Relaxed crystal structures

Ni15O16 (R-3m), relaxed in r2SCAN:
{"group": "R-3m", "cell": {"a": 5.859, "c": 28.635}, "sites": [["Ni", "3a", 0, 0, 0], ["Ni", "6c", 0, 0, 0.2508], ["Ni", "9d", 0.5, 0, 0.5], ["Ni", "9e", 0.5, 0, 0], ["Ni", "18h", 0.1637, 0.8363, 0.5809], ["O", "6c", 0, 0, 0.1253], ["O", "6c", 0, 0, 0.3753], ["O", "18h", 0.1549, 0.8451, 0.2112], ["O", "18h", 0.1677, 0.8323, 0.9578]]}

Li3Ni4CrO8 (C2/m), relaxed in r2SCAN:
{"group": "C2/m", "cell": {"a": 10.091, "b": 5.738, "c": 5.826, "beta": 125.29}, "sites": [["Li", "2a", 0, 0, 0], ["Li", "4e", 0.25, 0.25, 0], ["Ni", "2b", 0, 0.5, 0], ["Ni", "2c", 0, 0, 0.5], ["Ni", "4f", 0.25, 0.25, 0.5], ["Cr", "2d", 0, 0.5, 0.5], ["O", "4i", 0.2505, 0, 0.7185], ["O", "4i", 0.2651, 0, 0.2826], ["O", "8j", 0.0019, 0.2591, 0.7427]]}

Li3Ni4CrO8 (C2/m), relaxed in r2SCAN+U:
{"group": "C2/m", "cell": {"a": 10.128, "b": 5.795, "c": 5.839, "beta": 125.39}, "sites": [["Li", "2a", 0, 0, 0], ["Li", "4e", 0.25, 0.25, 0], ["Ni", "2b", 0, 0.5, 0], ["Ni", "2c", 0, 0, 0.5], ["Ni", "4f", 0.25, 0.25, 0.5], ["Cr", "2d", 0, 0.5, 0.5], ["O", "4i", 0.2497, 0, 0.7192], ["O", "4i", 0.2675, 0, 0.2765], ["O", "8j", -0.0002, 0.2613, 0.7386]]}

Ni4Ta2O9 (Pbcn), relaxed in r2SCAN:
{"group": "Pbcn", "cell": {"a": 8.702, "b": 5.069, "c": 14.311}, "sites": [["Ta", "8d", 0.0273, -0.0037, 0.355], ["Ni", "8d", 0.1631, 0.4973, 0.1861], ["Ni", "8d", 0.3353, 1.004, 0.501], ["O", "4c", 0, 0.2861, 0.25], ["O", "8d", 0.1698, 0.1689, 0.4276], ["O", "8d", 0.1657, 0.1675, 0.096], ["O", "8d", 0.351, 0.3497, 0.2499], ["O", "8d", 0.4958, 0.1631, 0.0856]]}
